Relaxed structures from a DFT study of interstitial O in amorphous In-Ga-Zn oxide (In:Ga:Zn = 4:1:1)

They can include metastable forms and reference structures, such as a clean host or a free molecule. Learned potentials proposed many of the starting structures, and made any amorphous part.

A periodic cell (Ga12In48O102Zn12), relaxed in r2SCAN:
174
Lattice="13.1748 0 0 0 13.1748 0 0 0 13.1748" pbc="T T T"
O 9.959 12.948 0.003
In 8.925 5.031 0.246
O 1.993 10.612 0.189
O 10.086 3.284 0.36
In 1.033 4.191 0.358
Ga 1.383 6.981 0.479
In 4.623 4.849 0.585
Ga 11.498 10.166 0.613
O 1.861 2.265 0.726
O 12.602 8.669 0.698
O 9.829 6.83 0.975
O 9.736 10.066 0.99
Zn 0.869 12.071 0.988
O 2.533 5.517 1.065
O 3.989 8.425 1.282
Ga 6.596 1.978 1.5
O 4.379 11.145 1.625
O 7.603 8.329 1.748
Ga 2.978 9.912 1.655
In 11.509 2.712 1.762
O 5.648 3.496 1.842
O 12.533 10.96 1.926
O 7.66 11.929 1.933
O 1.411 7.725 2.119
O 8.189 4.997 2.239
O 5.555 0.68 2.286
O 4.952 6.12 2.265
O 12.274 0.922 2.44
O 8.297 2.006 2.353
O 0.059 3.75 2.395
Ga 0.25 9.156 2.487
O 1.611 12.986 2.474
In 5.665 8.168 2.582
In 1.189 1.825 2.738
In 8.641 10.262 2.804
In 8.845 6.907 2.884
In 2.97 6.657 3.011
O 1.846 10.094 3.079
In 5.702 11.796 3.157
In 6.316 4.839 3.304
In 8.41 0.311 3.429
O 3.117 2.413 3.413
In 11.822 12.339 3.4
Zn 8.948 3.609 3.47
O 6.506 9.865 3.602
Ga 4.466 1.215 3.703
O 10.755 3.16 3.676
O 9.816 11.942 3.837
O 12.624 8.613 4.033
O 9.378 8.688 3.961
O 6.845 6.909 4.126
In 1.946 11.913 4.213
O 4.136 7.979 4.288
O 4.037 12.617 4.271
O 9.942 5.954 4.433
O 1.974 5.601 4.468
In 12.411 4.006 4.59
O 6.998 12.585 4.636
O 7.691 4.142 4.845
O 13.067 11.559 4.795
O 0.745 2.556 4.858
In 2.854 3.74 4.93
O 4.82 4.72 4.877
O 5.496 2.022 4.98
In 11.23 7.399 5.019
In 7.505 8.674 5.146
O 8.804 1.075 5.472
O 1.985 0.278 5.688
In 5.161 6.558 5.749
O 12.515 5.722 5.806
In 0.102 9.702 5.755
Zn 8.595 5.622 5.938
Zn 8.964 12.128 5.859
Zn 6.12 3.652 5.96
In 3.836 9.221 6.073
O 8.102 10.349 6.149
O 2.133 10.457 6.12
In 6.653 0.824 6.257
Ga 0.605 1.298 6.263
In 1.512 6.172 6.54
O 5.889 8.442 6.549
O 11.395 8.817 6.5
O 4.838 10.996 6.473
In 9.708 2.494 6.57
O 11.709 3.1 6.589
O 8.678 7.572 6.657
In 3.575 12.635 6.701
O 2.569 4.343 6.838
O 12.252 0.428 6.869
O 3.524 7.214 6.958
O 0.818 8.055 7.003
O 6.626 5.657 7.089
O 10.186 11.488 7.288
O 9.347 4.393 7.371
In 9.566 9.442 7.378
O 4.973 0.641 7.516
O 7.633 12.632 7.502
O 6.727 2.736 7.565
In 6.531 10.871 7.586
In 11.745 4.819 7.771
O 0.943 1.966 7.966
O 13.154 10.355 7.951
In 7.106 7.526 8.117
In 11.95 12.001 8.181
Ga 1.796 10.447 8.27
O 9.934 1.342 8.414
In 12.415 8.247 8.398
O 0.61 5.381 8.518
O 2.541 12.15 8.483
In 12.107 1.763 8.593
Zn 5.078 2.207 8.587
In 7.575 4.385 8.634
O 11.227 6.531 8.631
O 3.337 9.442 8.591
In 1.802 3.659 8.65
Zn 9.082 12.5 8.727
Ga 3.835 7.665 8.774
O 7.664 9.509 8.822
O 10.472 8.909 9.186
O 3.582 3.077 9.453
O 11.853 3.564 9.544
O 5.527 7.749 9.545
O 8.101 6.323 9.613
O 5.748 11.404 9.604
O 2.94 6.39 9.665
O 12.727 0.066 9.78
O 10.519 11.888 9.948
Ga 9.054 1.635 10.024
O 5.868 4.591 10.009
Zn 3.8 10.908 9.997
In 10.019 6.864 10.209
O 8.283 3.234 10.303
O 1.563 10.703 10.301
In 1.588 12.842 10.282
O 8.092 0.096 10.359
O 5.551 1.46 10.432
O 13.115 8.085 10.391
Ga 6.27 12.955 10.548
In 1.022 6.346 10.556
In 3.79 4.772 10.739
In 6.536 9.658 10.695
In 10.23 10.059 10.845
O 1.753 1.63 10.964
In 6.457 6.314 11.095
Zn 3.688 1.747 11.164
O 10.436 1.613 11.274
O 3.542 12.692 11.251
O 1.722 4.587 11.39
In 6.511 3.087 11.529
In 11.206 3.577 11.503
O 4.552 9.8 11.612
In 11.468 12.892 11.604
O 10.343 5.431 11.754
O 10.311 8.178 11.847
In 0.747 9.554 11.81
O 8.352 10.35 11.765
O 7.032 8.057 11.954
O 11.934 10.692 12.058
O 4.461 3.338 12.247
O 4.574 6.262 12.157
O 2.011 7.862 12.186
O 6.224 12.214 12.271
Ga 0.861 1.567 12.548
Zn 4.002 8.109 12.451
O 7.058 4.9 12.598
O 0.193 13.036 12.585
O 12.65 2.828 12.816
In 4.283 11.583 12.806
O 7.31 1.754 12.982
O 13.117 6.002 13.01
Zn 9.244 1.579 13.093
Zn 11.482 7.027 13.108
In 8.648 8.487 13.146
In 8.133 11.994 13.055

A periodic cell (Ga12In48O103Zn12, charge -1, net moment 1 μB), relaxed in r2SCAN:
175
Lattice="13.1748 0 0 0 13.1748 0 0 0 13.1748" pbc="T T T"
Zn 11.498 7.247 0.013
In 8.941 5.079 0.236
O 2.042 10.643 0.151
O 10.132 3.384 0.408
In 0.836 4.219 0.417
Ga 1.362 6.984 0.457
Ga 11.374 10.536 0.487
In 4.466 4.829 0.6
O 12.558 8.872 0.622
O 1.819 2.349 0.731
O 9.836 6.853 0.979
Zn 0.917 12.106 0.965
O 2.428 5.5 1.087
O 9.782 9.875 1.096
O 3.911 8.39 1.3
Ga 6.478 1.995 1.511
Ga 2.947 9.919 1.639
O 4.412 11.077 1.631
O 9.776 0.948 1.691
O 7.538 8.301 1.718
O 5.532 3.516 1.826
In 11.324 2.523 1.94
O 12.507 11.099 1.862
O 7.676 11.932 1.881
O 1.303 7.736 2.093
O 5.441 0.658 2.223
O 8.14 5.045 2.224
O 4.871 6.122 2.264
O 13.053 3.717 2.4
Ga 0.143 9.216 2.383
O 1.776 13.013 2.393
O 7.979 2.207 2.624
In 5.621 8.172 2.578
O 12.415 0.927 2.696
In 1.198 1.827 2.727
In 8.63 10.262 2.799
In 8.799 6.943 2.864
In 2.899 6.721 3.001
O 1.771 10.111 3.022
In 5.723 11.813 3.126
In 6.264 4.848 3.27
In 8.495 0.345 3.352
O 3.106 2.425 3.399
In 11.776 12.312 3.445
Zn 8.943 3.765 3.529
O 6.501 9.873 3.587
Ga 4.421 1.192 3.694
O 10.659 3.093 3.89
O 9.796 11.876 3.874
O 9.327 8.681 3.988
O 12.55 8.667 3.964
O 6.777 6.929 4.12
In 1.934 11.925 4.156
O 4.092 8.004 4.283
O 4.045 12.591 4.28
O 1.925 5.616 4.444
O 9.906 5.951 4.397
In 12.398 4.026 4.576
O 7.04 12.618 4.564
O 13.082 11.548 4.795
O 5.473 2.014 4.948
O 0.771 2.626 4.867
In 2.828 3.762 4.904
O 7.62 4.229 4.857
O 4.786 4.72 4.865
In 11.192 7.417 4.97
In 7.457 8.681 5.146
O 8.811 1.054 5.468
O 1.983 0.3 5.625
In 5.139 6.551 5.74
In 0.106 9.68 5.712
O 12.468 5.734 5.793
Zn 8.92 12.106 5.803
Zn 6.081 3.646 5.944
Zn 8.567 5.643 5.949
In 3.825 9.221 6.081
O 2.128 10.456 6.1
In 6.66 0.824 6.209
Ga 0.614 1.319 6.223
O 8.05 10.347 6.167
In 9.758 2.476 6.512
In 1.477 6.163 6.524
O 11.382 8.815 6.471
O 4.833 10.994 6.479
O 11.748 3.092 6.633
O 5.858 8.429 6.555
O 8.649 7.572 6.652
In 3.561 12.635 6.662
O 12.254 0.442 6.815
O 2.579 4.367 6.819
O 3.496 7.202 6.945
O 0.796 8.046 6.965
O 6.589 5.657 7.109
O 10.185 11.486 7.207
O 9.344 4.369 7.337
In 9.551 9.445 7.352
O 4.97 0.637 7.472
O 6.711 2.734 7.539
O 7.606 12.644 7.505
In 6.507 10.883 7.617
In 11.705 4.813 7.791
O 0.968 1.955 7.936
O 13.158 10.349 7.938
In 7.08 7.518 8.123
In 11.952 12 8.103
Ga 1.802 10.461 8.25
O 9.947 1.327 8.44
In 12.397 8.257 8.373
O 2.497 12.181 8.432
In 12.127 1.775 8.549
O 0.58 5.338 8.504
Zn 5.088 2.181 8.571
In 1.824 3.651 8.614
In 7.572 4.362 8.624
O 11.214 6.539 8.625
O 3.332 9.428 8.567
Zn 9.097 12.509 8.665
Ga 3.818 7.642 8.76
O 7.64 9.499 8.825
O 10.453 8.918 9.156
O 3.597 3.073 9.43
O 11.766 3.519 9.567
O 8.081 6.304 9.591
O 2.921 6.358 9.639
O 5.498 7.734 9.554
O 5.719 11.383 9.627
O 12.764 0.071 9.719
O 10.538 11.884 9.85
O 5.86 4.571 10.012
Zn 3.781 10.829 10.046
Ga 9.053 1.577 10.052
In 9.996 6.863 10.203
O 8.27 3.177 10.287
O 13.149 8.085 10.335
O 1.643 10.692 10.296
In 1.626 12.837 10.279
O 8.102 0.027 10.393
O 5.582 1.449 10.422
In 0.998 6.328 10.534
Ga 6.265 12.929 10.565
In 3.767 4.755 10.74
In 6.542 9.636 10.705
In 10.237 10.079 10.817
O 1.793 1.637 10.925
Zn 3.72 1.729 11.149
In 6.446 6.285 11.102
O 3.584 12.699 11.258
O 1.699 4.608 11.422
O 10.319 1.517 11.451
In 6.513 3.088 11.54
In 11.141 3.552 11.536
In 11.569 12.861 11.492
O 4.572 9.783 11.647
O 10.249 5.394 11.68
O 10.298 8.187 11.814
In 0.738 9.553 11.805
O 8.353 10.321 11.758
O 7.034 8.026 11.944
O 12.047 10.653 11.881
O 4.453 3.317 12.239
O 4.548 6.238 12.169
O 2.005 7.861 12.173
O 6.258 12.213 12.297
Ga 0.899 1.616 12.509
Zn 3.989 8.093 12.46
O 0.277 13.053 12.527
O 7.085 4.88 12.579
O 12.641 2.792 12.737
In 4.303 11.588 12.828
O 7.295 1.753 13.035
O 13.042 6.068 13.016
In 8.21 12.004 13.02
O 10.301 12.226 13.05
In 8.644 8.485 13.14
Zn 9.211 1.685 13.152

A periodic cell (Ga12In48O103Zn12, charge -1, net moment 1 μB), relaxed in HSE06:
175
Lattice="13.1748 0 0 0 13.1748 0 0 0 13.1748" pbc="T T T"
Zn 11.49 7.239 0.041
In 8.952 5.066 0.242
O 1.965 10.609 0.16
O 10.148 3.381 0.42
In 0.83 4.22 0.442
Ga 1.367 6.971 0.449
Ga 11.365 10.519 0.501
In 4.451 4.841 0.602
O 1.793 2.35 0.745
O 12.481 8.862 0.696
O 9.808 6.857 0.973
O 9.695 9.95 1.039
Zn 0.887 12.093 0.968
O 2.428 5.5 1.103
O 3.946 8.441 1.293
Ga 6.474 2.019 1.513
Ga 2.928 9.935 1.618
O 4.377 11.127 1.613
O 9.742 0.962 1.7
O 7.533 8.306 1.706
O 5.537 3.548 1.824
O 12.471 11.098 1.885
O 7.667 11.929 1.899
In 11.31 2.535 1.963
O 1.354 7.787 2.056
O 5.445 0.682 2.234
O 8.141 5.064 2.22
O 4.862 6.149 2.251
O 13.052 3.693 2.415
Ga 0.145 9.218 2.398
O 1.713 13.012 2.414
O 7.992 2.188 2.602
In 5.628 8.186 2.574
O 12.373 0.94 2.735
In 1.17 1.821 2.73
In 8.61 10.27 2.806
In 8.795 6.958 2.862
In 2.908 6.756 2.993
O 1.773 10.129 3.022
In 5.709 11.823 3.119
In 6.261 4.891 3.253
In 8.47 0.348 3.376
O 3.081 2.402 3.414
Zn 8.907 3.755 3.523
In 11.776 12.312 3.464
O 6.484 9.886 3.578
Ga 4.415 1.189 3.704
O 10.644 3.133 3.872
O 9.79 11.901 3.875
O 12.592 8.635 3.987
O 9.301 8.704 3.966
O 6.771 6.953 4.105
In 1.927 11.925 4.156
O 4.094 8.016 4.28
O 4.035 12.584 4.269
O 1.943 5.649 4.424
O 9.906 5.999 4.397
In 12.38 3.974 4.605
O 7.017 12.629 4.563
In 2.834 3.797 4.849
O 7.597 4.265 4.836
O 4.785 4.743 4.841
O 13.079 11.527 4.795
O 0.765 2.605 4.879
O 5.451 2.008 4.965
In 11.244 7.387 4.978
In 7.452 8.69 5.14
O 8.794 1.085 5.478
O 1.986 0.257 5.651
In 5.135 6.557 5.735
In 0.108 9.675 5.727
O 12.479 5.696 5.787
Zn 8.921 12.106 5.812
Zn 6.078 3.649 5.918
Zn 8.57 5.649 5.942
In 3.833 9.222 6.068
O 2.126 10.423 6.125
In 6.651 0.829 6.209
Ga 0.631 1.298 6.231
O 8.053 10.34 6.166
In 1.48 6.17 6.494
O 5.853 8.423 6.534
O 11.377 8.794 6.466
O 4.824 10.982 6.512
In 9.73 2.472 6.568
O 11.716 3.087 6.642
O 8.631 7.58 6.646
In 3.565 12.622 6.685
O 12.283 0.426 6.848
O 2.59 4.388 6.761
O 3.496 7.221 6.935
O 0.76 8.017 6.958
O 6.565 5.67 7.11
O 10.19 11.474 7.222
O 9.312 4.367 7.337
In 9.552 9.435 7.339
O 4.972 0.628 7.469
O 6.691 2.746 7.53
O 7.618 12.641 7.473
In 6.518 10.896 7.613
In 11.737 4.795 7.808
O 0.97 1.978 7.925
O 13.159 10.34 7.938
In 7.074 7.52 8.108
In 11.957 11.986 8.119
Ga 1.805 10.457 8.254
O 9.967 1.323 8.444
In 12.384 8.245 8.374
In 1.881 3.655 8.538
O 0.611 5.308 8.489
O 2.508 12.171 8.451
In 12.148 1.762 8.555
Zn 5.101 2.158 8.591
In 7.543 4.372 8.612
O 3.319 9.421 8.604
O 11.246 6.506 8.663
Ga 3.828 7.645 8.749
Zn 9.108 12.507 8.663
O 7.626 9.495 8.799
O 10.446 8.894 9.142
O 3.598 3.083 9.432
O 5.505 7.734 9.54
O 11.757 3.496 9.559
O 2.948 6.343 9.619
O 8.075 6.309 9.576
O 5.755 11.389 9.639
O 12.775 0.067 9.727
O 10.565 11.853 9.856
Ga 9.064 1.598 10.043
O 5.853 4.582 10.019
Zn 3.798 10.84 10.049
In 9.986 6.826 10.203
O 8.122 0.047 10.328
O 8.242 3.173 10.252
O 0.009 8.075 10.312
O 1.622 10.701 10.296
In 1.638 12.82 10.296
O 5.587 1.437 10.445
In 1.033 6.329 10.488
Ga 6.314 12.929 10.579
In 6.559 9.623 10.678
In 3.763 4.754 10.752
In 10.264 10.044 10.809
O 1.827 1.591 10.962
In 6.447 6.288 11.096
Zn 3.74 1.727 11.173
O 3.603 12.652 11.276
O 10.317 1.528 11.446
In 6.515 3.111 11.535
In 11.155 3.546 11.53
O 1.715 4.668 11.464
In 11.564 12.849 11.485
O 4.605 9.787 11.648
O 10.243 5.364 11.675
O 8.373 10.297 11.713
O 10.289 8.155 11.803
In 0.749 9.551 11.789
O 7.042 8.025 11.921
O 12.048 10.611 11.898
O 4.46 3.334 12.244
O 4.558 6.238 12.172
O 2 7.863 12.174
O 6.342 12.217 12.31
Ga 0.891 1.614 12.517
O 7.123 4.896 12.548
Zn 3.994 8.099 12.468
O 0.24 13.068 12.544
O 12.667 2.824 12.702
In 4.403 11.585 12.818
O 7.282 1.813 13.035
O 10.317 12.233 13.038
Zn 9.194 1.699 13.14
O 13.029 6.059 13.098
In 8.636 8.462 13.127
In 8.27 11.887 13.071

A periodic cell (Ga12In48O102Zn12), relaxed in r2SCAN:
174
Lattice="13.1748 0 0 0 13.1748 0 0 0 13.1748" pbc="T T T"
In 1.12 4.187 0.041
O 1.931 10.7 0.194
In 8.917 4.953 0.288
O 10.124 3.225 0.458
Ga 1.342 7.025 0.485
In 4.601 4.862 0.562
Ga 11.479 10.051 0.608
O 1.839 2.28 0.76
O 12.554 8.546 0.801
O 2.458 5.489 1.013
O 9.8 6.783 0.976
O 9.709 10.026 0.975
Zn 0.73 12.012 1.082
O 4.018 8.526 1.232
Ga 6.619 2.012 1.532
Ga 2.972 9.975 1.622
O 4.328 11.265 1.591
O 7.566 8.305 1.747
O 5.617 3.522 1.833
O 7.696 11.943 1.912
O 12.45 10.86 1.965
In 11.167 2.569 2.139
O 1.47 7.75 2.137
O 5.489 0.731 2.221
O 8.156 4.973 2.268
O 4.865 6.135 2.255
O 8.219 2.075 2.488
Ga 0.224 9.12 2.516
O 10.787 0.632 2.623
O 12.946 3.532 2.578
In 5.615 8.19 2.584
O 0.78 13.138 2.717
In 1.245 2 2.78
In 8.616 10.231 2.804
In 8.809 6.886 2.875
O 1.786 10.22 3.002
In 2.916 6.577 3.073
In 5.74 11.87 3.103
In 6.25 4.863 3.3
In 8.702 0.286 3.371
O 3.142 2.485 3.416
In 11.761 12.22 3.468
Zn 8.854 3.627 3.581
O 6.478 9.893 3.583
Ga 4.477 1.251 3.678
O 9.358 8.631 3.959
O 9.761 11.665 3.981
O 6.778 6.925 4.111
O 12.651 8.533 4.069
O 10.618 3.137 4.157
In 1.821 11.964 4.242
O 3.933 12.649 4.152
O 4.081 7.968 4.276
O 9.912 5.927 4.415
O 1.891 5.51 4.503
O 7.029 12.723 4.517
In 12.459 4.034 4.706
O 0.808 2.58 4.95
O 7.571 4.204 4.877
O 4.76 4.747 4.889
O 13.004 11.494 4.888
In 11.155 7.403 5.026
O 5.34 2.024 5.085
In 2.872 3.693 5.059
In 7.485 8.67 5.134
O 8.86 1.051 5.474
O 1.989 0.302 5.699
In 5.161 6.569 5.758
In 0.091 9.635 5.785
Zn 8.953 12.075 5.833
Zn 8.597 5.607 5.945
O 12.465 5.757 5.878
Zn 6.051 3.673 5.998
In 3.837 9.232 6.039
O 2.116 10.434 6.086
In 6.737 0.868 6.208
O 8.064 10.322 6.16
Ga 0.646 1.325 6.361
In 9.918 2.476 6.406
O 4.864 11.009 6.362
O 5.872 8.439 6.544
O 11.372 8.792 6.527
In 1.5 6.154 6.607
O 8.674 7.556 6.644
In 3.663 12.69 6.593
O 11.894 3.087 6.723
O 12.28 0.44 6.897
O 2.52 4.312 6.947
O 3.511 7.209 6.947
O 6.615 5.66 7.111
O 0.823 8.046 7.054
O 9.413 4.346 7.312
O 10.194 11.468 7.286
In 9.539 9.443 7.393
O 7.664 12.622 7.446
O 5.081 0.569 7.535
O 6.703 2.745 7.564
In 6.509 10.903 7.568
In 11.729 4.833 7.835
O 13.171 10.356 7.962
O 1.021 1.866 8.114
In 7.108 7.525 8.112
Ga 1.831 10.479 8.18
In 11.958 11.992 8.171
O 2.574 12.188 8.345
O 9.978 1.357 8.381
In 12.393 8.262 8.419
O 3.379 9.481 8.525
Zn 5.073 2.168 8.571
In 7.622 4.361 8.598
O 0.61 5.423 8.551
In 12.115 1.755 8.653
Ga 3.854 7.704 8.745
Zn 9.107 12.516 8.686
In 1.725 3.651 8.803
O 11.269 6.522 8.756
O 7.648 9.509 8.8
O 10.439 8.892 9.2
O 3.587 3.044 9.45
O 5.536 7.759 9.54
O 11.939 3.571 9.593
O 8.109 6.306 9.597
O 5.754 11.407 9.58
O 2.965 6.464 9.683
O 12.757 0.04 9.814
O 10.541 11.866 9.934
Ga 9.076 1.652 9.973
O 5.903 4.593 9.993
Zn 3.805 10.915 9.976
In 1.679 12.96 10.075
O 1.655 10.793 10.237
O 8.105 0.115 10.286
O 8.306 3.246 10.289
In 9.988 6.859 10.257
O 5.584 1.478 10.432
O 13.161 8.181 10.378
In 1.036 6.425 10.528
Ga 6.291 12.966 10.503
In 3.855 4.797 10.65
In 6.536 9.653 10.669
In 10.243 10.051 10.857
O 1.766 1.61 11.051
In 6.476 6.307 11.09
O 10.446 1.627 11.249
Zn 3.717 1.761 11.172
O 1.744 4.561 11.171
O 3.584 12.731 11.178
In 6.532 3.089 11.527
In 11.22 3.574 11.532
O 4.55 9.824 11.593
In 11.468 12.868 11.589
In 0.814 9.653 11.735
O 8.348 10.318 11.736
O 10.318 5.401 11.798
O 7.019 8.054 11.945
O 10.32 8.167 11.876
O 4.569 6.27 12.138
O 11.972 10.634 12.079
O 4.448 3.371 12.218
O 2.007 7.924 12.209
O 6.247 12.237 12.233
Zn 4.011 8.123 12.434
Ga 0.822 1.504 12.603
O 7.061 4.901 12.602
O 12.736 2.878 12.721
In 4.306 11.632 12.757
O 0.017 13.078 12.796
O 13.159 6.015 12.873
Zn 9.28 1.543 13.03
O 7.353 1.813 13.013
In 8.128 11.937 13.045
Zn 11.461 6.953 13.114
O 9.922 12.898 13.053
In 8.628 8.448 13.15

A periodic cell (Ga12In48O103Zn12, charge -1, net moment 1 μB), relaxed in r2SCAN:
175
Lattice="13.1748 0 0 0 13.1748 0 0 0 13.1748" pbc="T T T"
O 4.476 0.804 0.051
In 8.989 4.991 0.238
O 2.019 10.68 0.152
Zn 9.091 1.662 0.343
O 10.224 3.292 0.396
In 4.495 4.894 0.53
Ga 1.409 6.952 0.464
Ga 11.489 10.183 0.646
O 12.648 8.707 0.659
In 0.734 4.191 0.781
O 1.765 2.338 0.969
O 9.836 6.822 0.982
O 9.726 10.082 1.026
Zn 0.83 12.06 1.041
Ga 5.768 1.773 1.073
O 2.447 5.436 1.06
O 3.939 8.406 1.262
Ga 3.004 9.954 1.596
O 4.428 11.149 1.602
O 5.416 3.441 1.749
O 7.535 8.275 1.68
O 7.61 11.941 1.923
O 12.491 10.961 1.978
In 11.153 2.503 2.205
O 8.16 4.917 2.212
O 4.896 6.085 2.249
O 1.323 7.574 2.159
O 9.061 1.901 2.365
Ga 0.256 9.094 2.481
O 1.648 12.933 2.513
O 5.844 0.803 2.638
O 12.895 3.706 2.587
In 5.623 8.137 2.557
O 12.273 0.886 2.743
In 8.754 6.887 2.833
In 8.629 10.31 2.83
In 1.155 1.722 2.919
O 1.822 10.055 2.977
In 2.922 6.587 3.059
In 6.233 4.715 3.212
In 5.69 11.75 3.2
In 8.2 0.405 3.42
O 3.123 2.349 3.499
In 11.731 12.239 3.517
Zn 9.009 3.75 3.562
O 6.508 9.827 3.587
Ga 4.46 1.167 3.887
O 9.365 8.663 3.897
O 9.706 11.956 3.852
O 12.582 8.598 4.016
O 6.82 6.883 4.079
In 1.924 11.842 4.241
O 10.673 3.118 4.258
O 4.123 7.932 4.253
O 4.035 12.55 4.286
O 9.855 5.925 4.366
O 1.928 5.495 4.5
In 12.504 4.043 4.736
O 6.945 12.568 4.714
O 7.558 4.071 4.766
O 4.789 4.706 4.86
O 13.044 11.519 4.862
O 0.798 2.551 4.954
In 11.139 7.4 4.984
In 2.883 3.656 5.066
In 7.532 8.639 5.122
O 5.252 1.982 5.304
O 8.73 1.087 5.485
O 2.022 0.289 5.692
In 5.198 6.543 5.704
O 12.448 5.8 5.829
In 0.134 9.647 5.76
Zn 8.964 12.14 5.833
Zn 8.566 5.568 5.907
O 2.174 10.407 5.869
Zn 6.084 3.659 6.011
In 3.838 9.202 6.004
O 8.137 10.328 6.107
In 6.676 0.837 6.386
Ga 0.676 1.297 6.395
In 9.947 2.448 6.373
O 5.921 8.409 6.514
O 11.4 8.784 6.486
O 4.838 10.935 6.522
In 1.522 6.163 6.58
O 8.726 7.554 6.603
O 11.903 3.107 6.748
In 3.58 12.586 6.73
O 12.278 0.458 6.908
O 2.504 4.315 6.943
O 3.564 7.235 6.936
O 6.678 5.622 7.029
O 0.869 8.068 7.023
O 9.378 4.314 7.253
O 10.242 11.497 7.255
In 9.598 9.459 7.376
O 7.697 12.59 7.509
O 6.668 2.719 7.615
In 6.582 10.849 7.554
O 5.034 0.442 7.693
In 11.73 4.857 7.822
O 13.144 10.311 7.936
O 1.004 1.91 8.124
In 7.165 7.493 8.076
In 12.008 12.011 8.189
O 9.963 1.371 8.355
In 12.407 8.201 8.379
O 2.341 12.127 8.357
O 0.573 5.525 8.458
Ga 1.701 10.401 8.532
Zn 5.007 2.134 8.596
In 7.661 4.325 8.592
O 11.125 6.565 8.617
In 12.105 1.782 8.702
Ga 3.902 7.716 8.736
O 3.308 9.479 8.676
Zn 9.169 12.547 8.697
In 1.692 3.693 8.843
O 7.733 9.472 8.769
O 10.496 8.944 9.202
O 3.584 3.04 9.42
O 5.592 7.788 9.502
O 11.994 3.647 9.583
O 8.141 6.276 9.55
O 5.897 11.365 9.595
O 3.016 6.484 9.658
O 12.797 0.058 9.818
O 10.572 11.926 9.943
Ga 9.151 1.643 10.022
O 5.931 4.601 9.953
Zn 3.967 10.83 9.994
In 9.993 6.911 10.245
In 1.68 12.917 10.197
O 8.152 0.124 10.343
O 8.372 3.243 10.304
O 13.131 8.11 10.382
O 1.406 10.761 10.37
O 5.618 1.482 10.45
In 1.074 6.397 10.471
Ga 6.327 12.974 10.478
In 3.849 4.765 10.604
In 6.63 9.634 10.669
In 10.263 10.11 10.849
O 1.719 4.515 10.936
O 3.631 12.487 10.983
O 10.661 1.645 11.075
In 6.491 6.3 11.06
O 1.942 1.535 11.187
Zn 3.843 1.699 11.382
In 6.594 3.125 11.495
In 11.284 3.596 11.539
In 11.504 12.959 11.639
O 4.676 9.813 11.662
O 10.399 5.466 11.766
O 7.247 8.01 11.805
O 8.379 10.392 11.784
O 10.367 8.224 11.871
In 0.704 9.562 11.872
O 4.591 6.3 12.112
O 11.908 10.755 12.111
O 4.528 3.445 12.186
O 2.014 7.87 12.194
O 6.246 12.322 12.256
Zn 4.015 8.144 12.414
O 7.148 4.923 12.548
Ga 0.919 1.612 12.676
O 12.798 2.925 12.729
In 4.266 11.725 12.792
O 0.111 13.142 12.772
O 13.129 5.97 13.04
In 8.149 12.049 13.047
O 7.215 1.836 13.096
Zn 11.487 6.993 13.074
O 9.904 13.093 13.138
In 8.69 8.498 13.162
